Relaxed structures: Fm-3m Al(100) on Fm-3m Ac(100)

2 cells of Al(100) on 1 of Ac(100), with [010] along [011]; the film is strained by +0.6% and +0.6% in the plane and −0.5% along its normal. The learned potential PET-MAD placed the film on the substrate, for up to three pairs of terminations. DFT then relaxed up to 6 Å on each side of the interface, with the rest of the substrate held and the rest of the film rigid, and the same atoms of each slab alone.

The interface (Ac5Al12), relaxed in r2SCAN+rVV10:
17
Lattice="4.0002 0 0 0 4.0002 0 0 0 38.4" pbc="T T F"
Ac 3.998 0.007 7.517
Ac 2.001 2.006 10.123
Ac 0 0 12.807
Ac 2 1.996 15.51
Ac 3.995 3.991 18.24
Al 3.984 1.983 20.98
Al 1.986 3.982 20.981
Al 1.984 1.982 22.973
Al 3.985 3.982 22.971
Al 3.984 1.982 24.953
Al 1.984 3.982 24.953
Al 1.983 1.982 27.043
Al 3.983 3.982 27.043
Al 3.984 1.981 29.047
Al 1.984 3.981 29.047
Al 1.985 1.98 31.068
Al 3.985 3.98 31.068

The strained slab of Fm-3m Al(100) alone (Al12), relaxed in r2SCAN+rVV10:
12
Lattice="4.0002 0 0 0 4.0002 0 0 0 24" pbc="T T F"
Al 3.985 1.98 6.921
Al 1.985 3.98 6.92
Al 1.985 1.98 8.923
Al 3.985 3.98 8.923
Al 3.985 1.98 10.921
Al 1.985 3.98 10.921
Al 1.984 1.98 13.006
Al 3.984 3.98 13.006
Al 3.985 1.979 15.01
Al 1.984 3.979 15.01
Al 1.986 1.977 17.03
Al 3.986 3.978 17.03
